Relaxed structures from a DFT study of rutile TiO2 with 2 Sc for Ti and 1 O vacancy in 8 formula units; lowest arrangement found, (110) film clamped to the lattice of IrO2

They can include metastable forms, forms that only their symmetry keeps from distorting, and reference structures, such as a clean host or a free molecule. Many lattices were held, and may come from another functional. Learned potentials proposed many of the starting structures, and made any amorphous part.

A crystal, started in the rutile structure (Sc2Ti6O15), relaxed in PBEsol while clamped as a (110) film:
{"group": "Imm2", "cell": {"a": 6.119, "b": 12.626, "c": 6.734}, "sites": [["O", "2a", 0, 0, 0.2971], ["O", "2a", 0, 0, 0.683], ["O", "2b", 0, 0.5, 0.3141], ["O", "4d", 0, 0.2434, 0.6637], ["O", "4d", 0, 0.2447, 0.2882], ["O", "8e", 0.1946, 0.3866, 0.9785], ["O", "8e", 0.2066, 0.1157, 0.9969], ["Sc", "4d", 0, 0.2507, 0.9741], ["Ti", "2a", 0, 0, 0.0286], ["Ti", "2b", 0, 0.5, 0.0489], ["Ti", "4d", 0, 0.1165, 0.5092], ["Ti", "4d", 0, 0.3512, 0.4579]]}

A crystal, started in the rutile structure (Sc2Ti6O15), relaxed in r2SCAN+rVV10 while clamped as a (110) film:
{"group": "Imm2", "cell": {"a": 6.133, "b": 12.65, "c": 6.714}, "sites": [["O", "2a", 0, 0, 0.2961], ["O", "2a", 0, 0, 0.6836], ["O", "2b", 0, 0.5, 0.3131], ["O", "4d", 0, 0.2428, 0.6643], ["O", "4d", 0, 0.2455, 0.2892], ["O", "8e", 0.1949, 0.3866, 0.9778], ["O", "8e", 0.207, 0.1157, 0.998], ["Sc", "4d", 0, 0.2507, 0.9746], ["Ti", "2a", 0, 0, 0.0259], ["Ti", "2b", 0, 0.5, 0.0471], ["Ti", "4d", 0, 0.1165, 0.5073], ["Ti", "4d", 0, 0.3518, 0.4598]]}

A crystal, started in the rutile structure (Sc2Ti6O15), relaxed in LDA while clamped as a (110) film:
{"group": "Imm2", "cell": {"a": 6.097, "b": 12.565, "c": 6.625}, "sites": [["O", "2a", 0, 0, 0.2962], ["O", "2a", 0, 0, 0.6852], ["O", "2b", 0, 0.5, 0.3181], ["O", "4d", 0, 0.2428, 0.2888], ["O", "4d", 0, 0.2436, 0.6643], ["O", "8e", 0.1944, 0.3867, 0.9804], ["O", "8e", 0.2064, 0.116, 0.9954], ["Sc", "4d", 0, 0.2508, 0.9748], ["Ti", "2a", 0, 0, 0.021], ["Ti", "2b", 0, 0.5, 0.0499], ["Ti", "4d", 0, 0.1164, 0.5061], ["Ti", "4d", 0, 0.3509, 0.4587]]}
